Relaxed surfaces of In3GaN4 (Cm)

Miller indices refer to the conventional cell with roughly a = 12.8 Å, b = 3.5 Å, c = 6.1 Å, beta = 118.0°. A slab's termination, or an adsorbate's site, needn't be the most stable one. Unless it was free, the lattice is the bulk crystal's, which may come from another functional.

A (010) slab with O added as an adsorbate (5 Ga, 15 In, 20 N and 1 O atoms), relaxed in RPBE with the first 24 atoms held:
41
Lattice="6.1028 0 0 0.0497 11.4184 0 0 0 21.3699" pbc="T T F"
N 3.973 4.97 5.728
N 6.081 7.827 5.907
N 4.134 10.451 5.884
In 5.919 5.741 6.032
In 5.934 0.037 6.057
N 0.066 2.121 6.062
In 4.212 2.931 6.108
Ga 4.414 8.636 6.324
N 1.021 4.799 7.618
In 3.053 5.642 7.594
In 1.118 8.47 7.641
N 1.081 10.629 7.649
In 3.113 11.297 7.613
N 2.913 2.086 7.651
Ga 1.02 2.765 7.674
N 3.242 7.864 7.734
N 0.122 2.192 9.435
In 4.053 2.758 9.435
N 4.032 4.933 9.435
In 6.107 5.582 9.435
N 6.082 7.797 9.435
Ga 4.189 8.496 9.435
N 4.141 10.526 9.435
In 0.072 11.377 9.435
Ga 1.081 2.823 11.06
N 3.239 7.877 11.136
N 2.911 2.047 11.193
N 1.06 4.802 11.193
In 3.091 5.662 11.276
In 1.102 8.457 11.254
N 1.052 10.652 11.262
In 3.119 11.247 11.273
Ga 4.447 8.567 12.566
N 0.112 2.312 12.883
In 3.95 2.917 12.905
In 6.012 5.569 12.925
In 5.986 -0.001 12.975
N 6.093 7.708 12.963
N 4.168 10.403 12.984
N 3.98 4.99 13.136
O 0.791 3.083 13.753

A (010) slab with O added as an adsorbate (5 Ga, 15 In, 20 N and 1 O atoms, net moment 0.3 μB), relaxed in RPBE with the first 24 atoms held:
41
Lattice="6.1028 0 0 0.0497 11.4184 0 0 0 21.3699" pbc="T T F"
N 3.973 4.97 5.728
N 6.081 7.827 5.907
N 4.134 10.451 5.884
In 5.919 5.741 6.032
In 5.934 0.037 6.057
N 0.066 2.121 6.062
In 4.212 2.931 6.108
Ga 4.414 8.636 6.324
N 1.021 4.799 7.618
In 3.053 5.642 7.594
In 1.118 8.47 7.641
N 1.081 10.629 7.649
In 3.113 11.297 7.613
N 2.913 2.086 7.651
Ga 1.02 2.765 7.674
N 3.242 7.864 7.734
N 0.122 2.192 9.435
In 4.053 2.758 9.435
N 4.032 4.933 9.435
In 6.107 5.582 9.435
N 6.082 7.797 9.435
Ga 4.189 8.496 9.435
N 4.141 10.526 9.435
In 0.072 11.377 9.435
Ga 1.07 2.773 11.1
N 3.218 7.895 11.121
N 2.96 2.064 11.212
N 0.984 4.764 11.246
In 3.001 5.693 11.221
In 1.086 8.452 11.248
N 1.093 10.629 11.227
In 3.144 11.262 11.269
Ga 4.408 8.579 12.565
N 0.44 2.043 12.904
In 5.831 5.593 12.868
N 6.049 7.712 12.946
In 6.062 11.35 12.909
In 3.583 3.065 13.039
N 4.17 10.42 12.997
N 3.767 5.146 13.169
O 5.717 2.856 13.655

A (010) slab with O added as an adsorbate (5 Ga, 15 In, 20 N and 1 O atoms, net moment 0.3 μB), relaxed in RPBE with the first 24 atoms held:
41
Lattice="6.1028 0 0 0.0497 11.4184 0 0 0 21.3699" pbc="T T F"
N 3.973 4.97 5.728
N 6.081 7.827 5.907
N 4.134 10.451 5.884
In 5.919 5.741 6.032
In 5.934 0.037 6.057
N 0.066 2.121 6.062
In 4.212 2.931 6.108
Ga 4.414 8.636 6.324
N 1.021 4.799 7.618
In 3.053 5.642 7.594
In 1.118 8.47 7.641
N 1.081 10.629 7.649
In 3.113 11.297 7.613
N 2.913 2.086 7.651
Ga 1.02 2.765 7.674
N 3.242 7.864 7.734
N 0.122 2.192 9.435
In 4.053 2.758 9.435
N 4.032 4.933 9.435
In 6.107 5.582 9.435
N 6.082 7.797 9.435
Ga 4.189 8.496 9.435
N 4.141 10.526 9.435
In 0.072 11.377 9.435
N 3.209 7.856 11.126
N 2.9 2.105 11.204
Ga 1.006 2.766 11.182
N 1.031 4.793 11.24
In 1.073 8.46 11.246
N 1.067 10.619 11.245
In 3.094 11.332 11.204
In 3.058 5.601 11.261
Ga 4.288 8.281 12.685
N 0.062 2.153 12.795
In 4.173 2.885 12.803
In 6.072 0.054 12.935
In 5.964 5.646 12.863
N 6.065 7.768 12.976
N 3.978 4.959 13.139
N 4.049 10.842 13.16
O 3.549 9.682 13.763

A (010) slab with O added as an adsorbate (5 Ga, 15 In, 20 N and 1 O atoms), relaxed in RPBE with the first 24 atoms held:
41
Lattice="6.1028 0 0 0.0497 11.4184 0 0 0 21.3699" pbc="T T F"
N 3.973 4.97 5.728
N 6.081 7.827 5.907
N 4.134 10.451 5.884
In 5.919 5.741 6.032
In 5.934 0.037 6.057
N 0.066 2.121 6.062
In 4.212 2.931 6.108
Ga 4.414 8.636 6.324
N 1.021 4.799 7.618
In 3.053 5.642 7.594
In 1.118 8.47 7.641
N 1.081 10.629 7.649
In 3.113 11.297 7.613
N 2.913 2.086 7.651
Ga 1.02 2.765 7.674
N 3.242 7.864 7.734
N 0.122 2.192 9.435
In 4.053 2.758 9.435
N 4.032 4.933 9.435
In 6.107 5.582 9.435
N 6.082 7.797 9.435
Ga 4.189 8.496 9.435
N 4.141 10.526 9.435
In 0.072 11.377 9.435
N 3.059 7.744 10.9
N 2.936 2.063 11.229
Ga 1.047 2.813 11.177
N 0.995 4.834 11.249
In 0.988 8.522 11.235
N 1.124 10.679 11.239
In 3.036 5.589 11.281
In 3.216 11.223 11.36
O 3.128 8.502 12.204
In 4.218 2.933 12.763
In 5.885 5.766 12.849
In 0.053 0.254 12.862
N 0.154 2.323 12.854
N 0.101 7.832 13.097
Ga 4.716 8.946 13.13
N 3.952 4.977 13.158
N 4.344 10.781 13.26

A (010) slab with CO added as an adsorbate (1 C, 5 Ga, 15 In, 20 N and 1 O atoms), relaxed in RPBE with the first 24 atoms held:
42
Lattice="6.1028 0 0 0.0497 11.4184 0 0 0 21.3699" pbc="T T F"
N 3.973 4.97 5.728
N 6.081 7.827 5.907
N 4.134 10.451 5.884
In 5.919 5.741 6.032
In 5.934 0.037 6.057
N 0.066 2.121 6.062
In 4.212 2.931 6.108
Ga 4.414 8.636 6.324
N 1.021 4.799 7.618
In 3.053 5.642 7.594
In 1.118 8.47 7.641
N 1.081 10.629 7.649
In 3.113 11.297 7.613
N 2.913 2.086 7.651
Ga 1.02 2.765 7.674
N 3.242 7.864 7.734
N 0.122 2.192 9.435
In 4.053 2.758 9.435
N 4.032 4.933 9.435
In 6.107 5.582 9.435
N 6.082 7.797 9.435
Ga 4.189 8.496 9.435
N 4.141 10.526 9.435
In 0.072 11.377 9.435
Ga 1.074 2.843 11.067
N 3.215 7.838 11.107
N 2.916 2.052 11.17
N 1.052 4.825 11.221
In 1.098 8.479 11.21
In 3.082 5.639 11.271
N 1.031 10.649 11.28
In 3.105 11.244 11.276
Ga 4.364 8.56 12.528
N 0.07 2.312 12.792
In 5.932 5.682 12.842
In 3.904 2.86 12.914
N 6.058 7.788 12.943
N 4.099 10.363 12.985
N 3.985 4.935 13.148
In 6.094 11.021 13.236
C 0.845 1.662 13.645
O 2.004 1.854 14.093

A (010) slab with CO added as an adsorbate (1 C, 5 Ga, 15 In, 20 N and 1 O atoms), relaxed in RPBE with the first 24 atoms held:
42
Lattice="6.1028 0 0 0.0497 11.4184 0 0 0 21.3699" pbc="T T F"
N 3.973 4.97 5.728
N 6.081 7.827 5.907
N 4.134 10.451 5.884
In 5.919 5.741 6.032
In 5.934 0.037 6.057
N 0.066 2.121 6.062
In 4.212 2.931 6.108
Ga 4.414 8.636 6.324
N 1.021 4.799 7.618
In 3.053 5.642 7.594
In 1.118 8.47 7.641
N 1.081 10.629 7.649
In 3.113 11.297 7.613
N 2.913 2.086 7.651
Ga 1.02 2.765 7.674
N 3.242 7.864 7.734
N 0.122 2.192 9.435
In 4.053 2.758 9.435
N 4.032 4.933 9.435
In 6.107 5.582 9.435
N 6.082 7.797 9.435
Ga 4.189 8.496 9.435
N 4.141 10.526 9.435
In 0.072 11.377 9.435
Ga 1.259 2.909 10.811
N 3.214 7.894 11.107
N 2.932 2.03 11.221
N 1.069 4.777 11.166
In 3.102 5.703 11.268
In 1.072 8.429 11.292
N 1.019 10.662 11.313
In 3.111 11.195 11.303
Ga 4.444 8.474 12.574
N 6.06 7.543 12.923
N 4.156 10.305 12.988
In 3.615 3.009 13.09
N 3.897 5.061 13.127
In 6.017 5.357 13.051
In 5.984 11.359 13.051
N 5.593 2.095 13.506
C 0.498 2.893 13.797
O 1.671 2.465 14.116

A (010) slab with CO added as an adsorbate (1 C, 5 Ga, 15 In, 20 N and 1 O atoms), relaxed in RPBE with the first 24 atoms held:
42
Lattice="6.1028 0 0 0.0497 11.4184 0 0 0 21.3699" pbc="T T F"
N 3.973 4.97 5.728
N 6.081 7.827 5.907
N 4.134 10.451 5.884
In 5.919 5.741 6.032
In 5.934 0.037 6.057
N 0.066 2.121 6.062
In 4.212 2.931 6.108
Ga 4.414 8.636 6.324
N 1.021 4.799 7.618
In 3.053 5.642 7.594
In 1.118 8.47 7.641
N 1.081 10.629 7.649
In 3.113 11.297 7.613
N 2.913 2.086 7.651
Ga 1.02 2.765 7.674
N 3.242 7.864 7.734
N 0.122 2.192 9.435
In 4.053 2.758 9.435
N 4.032 4.933 9.435
In 6.107 5.582 9.435
N 6.082 7.797 9.435
Ga 4.189 8.496 9.435
N 4.141 10.526 9.435
In 0.072 11.377 9.435
N 3.209 7.847 11.146
In 3.087 11.379 11.127
N 2.905 2.117 11.179
Ga 1.015 2.779 11.19
N 1.023 4.796 11.237
N 1.085 10.596 11.196
In 3.063 5.592 11.283
In 1.066 8.427 11.26
N 0.13 2.133 12.822
In 4.213 2.774 12.815
Ga 4.219 8.347 12.799
In 5.917 5.637 12.852
In 0.186 0.031 12.975
N 6 7.748 12.958
N 3.974 4.855 13.134
N 4.129 11.098 13.15
C 3.371 10.091 13.613
O 2.179 10.14 14.031

A (010) slab with CO added as an adsorbate (1 C, 5 Ga, 15 In, 20 N and 1 O atoms), relaxed in RPBE with the first 24 atoms held:
42
Lattice="6.1028 0 0 0.0497 11.4184 0 0 0 21.3699" pbc="T T F"
N 3.973 4.97 5.728
N 6.081 7.827 5.907
N 4.134 10.451 5.884
In 5.919 5.741 6.032
In 5.934 0.037 6.057
N 0.066 2.121 6.062
In 4.212 2.931 6.108
Ga 4.414 8.636 6.324
N 1.021 4.799 7.618
In 3.053 5.642 7.594
In 1.118 8.47 7.641
N 1.081 10.629 7.649
In 3.113 11.297 7.613
N 2.913 2.086 7.651
Ga 1.02 2.765 7.674
N 3.242 7.864 7.734
N 0.122 2.192 9.435
In 4.053 2.758 9.435
N 4.032 4.933 9.435
In 6.107 5.582 9.435
N 6.082 7.797 9.435
Ga 4.189 8.496 9.435
N 4.141 10.526 9.435
In 0.072 11.377 9.435
In 1.145 8.469 11.128
N 2.897 2.086 11.193
Ga 1.021 2.799 11.157
N 1.067 4.81 11.226
N 3.249 7.861 11.16
N 1.065 10.61 11.239
In 3.09 11.338 11.224
In 3.134 5.602 11.33
Ga 4.264 8.777 12.541
In 5.955 0.077 12.833
N 0.065 2.162 12.791
In 4.156 2.894 12.775
N 5.948 7.838 12.845
N 4.097 10.568 13.009
N 4.094 4.936 13.133
In 0.13 5.299 13.215
C 0.362 7.504 14.032
O 0.614 7.977 15.109

A (010) slab with CO added as an adsorbate (1 C, 5 Ga, 15 In, 20 N and 1 O atoms), relaxed in RPBE with the first 24 atoms held:
42
Lattice="6.1028 0 0 0.0497 11.4184 0 0 0 21.3699" pbc="T T F"
N 3.973 4.97 5.728
N 6.081 7.827 5.907
N 4.134 10.451 5.884
In 5.919 5.741 6.032
In 5.934 0.037 6.057
N 0.066 2.121 6.062
In 4.212 2.931 6.108
Ga 4.414 8.636 6.324
N 1.021 4.799 7.618
In 3.053 5.642 7.594
In 1.118 8.47 7.641
N 1.081 10.629 7.649
In 3.113 11.297 7.613
N 2.913 2.086 7.651
Ga 1.02 2.765 7.674
N 3.242 7.864 7.734
N 0.122 2.192 9.435
In 4.053 2.758 9.435
N 4.032 4.933 9.435
In 6.107 5.582 9.435
N 6.082 7.797 9.435
Ga 4.189 8.496 9.435
N 4.141 10.526 9.435
In 0.072 11.377 9.435
N 3.26 7.808 11.146
In 1.179 8.533 11.073
N 2.928 2.14 11.227
Ga 1.012 2.711 11.231
N 1.095 10.642 11.175
In 3.117 11.376 11.234
N 1.02 4.807 11.286
In 3.087 5.559 11.311
Ga 4.239 8.775 12.51
N 0.097 1.94 12.808
In 4.302 2.837 12.799
In 6.01 5.685 12.97
N 6.012 7.977 12.99
N 4.083 10.551 12.954
In 0.049 11.203 13.047
N 4.056 4.91 13.15
C 0.567 8.788 13.922
O 1.305 8.427 14.813

A (010) slab (5 Ga, 15 In and 20 N atoms), relaxed in RPBE with the first 24 atoms held:
40
Lattice="6.1028 0 0 0.0497 11.4184 0 0 0 21.3699" pbc="T T F"
N 3.973 4.97 5.728
N 6.081 7.827 5.907
N 4.134 10.451 5.884
In 5.919 5.741 6.032
In 5.934 0.037 6.057
N 0.066 2.121 6.062
In 4.212 2.931 6.108
Ga 4.414 8.636 6.324
N 1.021 4.799 7.618
In 3.053 5.642 7.594
In 1.118 8.47 7.641
N 1.081 10.629 7.649
In 3.113 11.297 7.613
N 2.913 2.086 7.651
Ga 1.02 2.765 7.674
N 3.242 7.864 7.734
N 0.122 2.192 9.435
In 4.053 2.758 9.435
N 4.032 4.933 9.435
In 6.107 5.582 9.435
N 6.082 7.797 9.435
Ga 4.189 8.496 9.435
N 4.141 10.526 9.435
In 0.072 11.377 9.435
N 3.243 7.863 11.136
N 2.913 2.086 11.22
Ga 1.021 2.765 11.195
In 1.118 8.469 11.229
N 1.081 10.629 11.221
N 1.02 4.8 11.253
In 3.052 5.641 11.275
In 3.113 11.298 11.257
Ga 4.415 8.637 12.545
In 5.934 0.036 12.812
N 0.066 2.12 12.807
In 4.213 2.931 12.761
In 5.918 5.743 12.838
N 6.082 7.828 12.965
N 4.134 10.451 12.988
N 3.973 4.97 13.143

A (11-1) slab (4 Ga, 12 In and 16 N atoms), relaxed in r2SCAN with the first 16 atoms held:
32
Lattice="6.5707 0 0 -2.957 5.8943 0 0 0 24.3729" pbc="T T F"
N 0.284 1.859 10.162
In 5.05 2.981 10.159
N 1.95 4.843 10.187
Ga 0.277 5.878 10.187
N -1.157 4.886 11.107
In 6.467 0.042 11.169
N 3.615 1.693 11.224
In 1.811 2.925 11.168
In -0.615 4.445 13.149
N 5.813 0.412 13.176
Ga 4.139 1.447 13.176
N 1.189 3.322 13.152
N 2.706 0.455 14.096
In 0.801 1.505 14.158
N 4.52 3.157 14.214
In 2.716 4.389 14.157
N 5.964 0.38 7.025
N 1.009 3.416 7.226
In 4.261 1.429 7.362
Ga -0.491 4.367 7.62
In 0.839 1.493 8.062
N 4.47 3.428 8.082
In 2.591 4.503 8.06
N 2.656 0.292 8.271
In 3.231 0.043 16.199
N 0.138 1.915 16.245
Ga 5.007 2.945 16.205
N 2.054 4.791 16.197
In 1.873 2.872 16.997
N -1.21 4.659 16.984
In -2.884 5.826 16.987
N 3.671 1.9 17.101

A (71-1) slab (7 Ga, 21 In and 28 N atoms), relaxed in r2SCAN with the first 24 atoms held:
56
Lattice="6.9138 0 0 -1.6825 10.5846 0 0 0 24.3819" pbc="T T F"
N 3.581 6.281 10.334
N -0.081 6.109 10.386
In 5.194 2.537 10.57
N -0.012 1.29 10.667
In 1.739 2.472 10.677
N 3.487 1.237 10.798
In 0.012 8.207 10.884
Ga 3.517 8.24 10.883
N 1.86 8.817 11.916
N 5.112 8.646 11.968
N 5.181 3.826 12.249
In 3.473 5.074 12.152
In 0.018 5.008 12.259
N 1.766 3.774 12.38
Ga 3.478 0.192 12.465
In 6.888 0.159 12.466
N 5.074 0.597 13.55
N 1.822 0.769 13.498
In 1.753 7.61 13.734
N 3.46 6.363 13.831
In 5.212 7.545 13.841
Ga 1.758 2.728 14.047
In 5.167 2.695 14.048
N 0.045 6.31 13.962
In 3.535 3.578 7.144
N 1.784 6.632 7.343
N 5.249 6.603 7.598
In 0.055 7.688 7.55
N 4.683 1.378 7.657
N 5.894 1.374 7.694
In 3.51 7.657 7.698
Ga -0.129 3.277 8.1
N 1.635 3.491 8.705
N 5.172 3.879 8.861
N 0.096 9.354 8.922
In 1.866 10.494 9.116
In 5.228 10.454 9.07
N 3.535 9.193 9.196
In 1.746 5.598 9.27
Ga 5.219 5.735 9.351
N 0.118 3.317 15.033
N 3.342 3.122 15.088
N 1.751 8.901 15.498
In 0.047 10.167 15.455
In 3.478 10.162 15.498
Ga 0.051 5.266 15.649
N 5.223 8.889 15.551
In 3.414 5.158 15.68
N 5.316 5.755 16.51
N 1.59 5.598 16.702
In 0.05 2.068 16.788
In 3.414 1.918 16.876
Ga 4.86 7.507 16.863
N 5.227 1.015 17.088
In 2.178 7.538 17.149
N 1.682 0.875 17.181

A (10-1) slab (4 Ga, 12 In and 16 N atoms), relaxed in r2SCAN with the first 16 atoms held:
32
Lattice="3.4491 0 0 0 11.2036 0 0 0 24.4802" pbc="T T F"
N 1.725 9.142 10.166
In 1.725 0.11 10.291
In 1.725 5.587 10.288
N 1.725 3.405 10.402
N 0 0.861 11.318
Ga 0 2.829 11.318
N 0 6.324 11.269
In 0 8.449 11.263
N 0 3.526 13.162
In 0 5.698 13.287
In 0 11.174 13.284
N 0 8.992 13.398
N 1.725 0.709 14.265
In 1.725 2.834 14.259
N 1.725 6.449 14.314
Ga 1.725 8.417 14.314
N 0 3.646 7.254
In 0 5.679 7.434
N 0 8.927 7.498
In 0 10.974 7.47
N 1.725 0.755 8.172
In 1.725 2.911 8.189
N 1.725 6.51 8.298
Ga 1.725 8.452 8.291
N 1.725 9.155 16.164
In 1.725 0.106 16.369
N 1.725 3.454 16.396
In 1.725 5.628 16.435
Ga 0 2.663 16.933
In 0 8.263 17.002
N 0 0.88 17.268
N 0 6.28 17.433

A (010) slab (6 Ga, 18 In and 24 N atoms), relaxed in r2SCAN:
48
Lattice="5.9921 0 0 0.0521 11.2035 0 0 0 22.9628" pbc="T T F"
N 3.91 4.879 6.946
In 5.833 5.614 7.243
N 5.952 7.672 7.2
N 4.061 10.25 7.169
In 5.835 0.024 7.313
N 0.051 2.075 7.349
In 4.116 2.87 7.331
Ga 4.317 8.468 7.596
N 1.016 4.708 8.806
In 3 5.554 8.764
In 3.048 11.097 8.844
N 2.866 2.055 8.865
Ga 1.018 2.722 8.891
In 1.094 8.317 8.879
N 1.051 10.437 8.903
N 3.175 7.725 8.985
N 3.99 4.847 10.546
N 0.14 2.162 10.634
In 4.004 2.716 10.618
In 0.028 5.477 10.597
N 5.935 7.651 10.63
N 4.068 10.328 10.631
Ga 4.088 8.346 10.68
In 0.067 11.176 10.662
N 2.913 2.05 12.333
Ga 1.066 2.744 12.283
N 1.045 4.727 12.331
In 3.037 5.575 12.301
N 3.162 7.763 12.329
In 1.034 8.318 12.345
N 1.02 10.449 12.417
In 3.05 11.079 12.365
N 0.153 2.124 13.978
In 4.064 2.715 14.084
N 4.021 4.835 14.06
In 0.026 5.496 14.119
N 5.888 7.657 14.097
Ga 4.04 8.324 14.071
N 4.038 10.31 14.157
In 6.022 11.156 14.199
Ga 1.295 2.867 15.367
In 2.865 5.625 15.65
N 3.073 7.677 15.614
In 1.146 8.472 15.632
In 2.811 0.012 15.72
N 2.93 2.071 15.762
N 1.039 4.648 15.793
N 0.94 10.481 16.017
